Crystal record: Nb2Te2S (C2/m)

Nb2Te2S was built from Nb2Te2Se (C2/m; itself a constructed crystal) by replacing Se by S.

The geometry is from r2SCAN (VASP, 450 eV cutoff) under symmetry constraints. Single-point runs followed with GAM (VASP). Values from PBEsol (VASP) follow a separate relaxation.

Computing times, on virtual CPUs of a shared Intel Xeon server
Method | k-points | One run
r2SCAN (VASP) | 10×10×10 | 6.4 min on 16 CPUs
PBEsol (VASP) | 10×10×10 | 3.5 min on 16 CPUs
GAM (VASP) | 10×10×10 | 5.8 min on 12 CPUs
One run is the wall time to compute the 10-atom cell from scratch, at fixed geometry with those k-points, plus any analysis of its bands, orbitals and charges, which differs between methods.

The formation energy's elemental references include the S8 molecule. GAM is a nonseparable gradient functional of the Minnesota family, made for molecules, including those with transition metals. The density of states is a broadened average over interpolated bands, and can be 20% or more from the value at the Fermi level itself.

Method | Formation energy (eV/atom) | Volume per atom (Å³) | Density of states within 0.4 eV of E_F (states/eV per atom)
r2SCAN | −0.764 | 22.76 | 0.33
PBEsol | −0.714 | 21.38 | 0.38
GAM | n/a | n/a | 0.38

It has no band gap in r2SCAN, and the states at the Fermi level are mainly Nb d. The machine-learned potential SevenNet-0 has no result, as it relaxes the crystal to another structure.

The crystal is monoclinic (C2/m). Its primitive cell in POSCAR format:
Nb2Te2S
1.0
0 -3.4627 0
-7.486 1.7313 -0.1422
-1.9682 1.7313 -8.8193
S Nb Te
2 4 4
Direct
0.6438 0.1174 0.1703
0.3562 0.8826 0.8297
0.8302 0.0278 0.6325
0.1698 0.9722 0.3675
0.7451 0.6211 0.8691
0.2549 0.3789 0.1309
0.9122 0.6614 0.163
0.0878 0.3386 0.837
0.6236 0.7112 0.5359
0.3764 0.2888 0.4641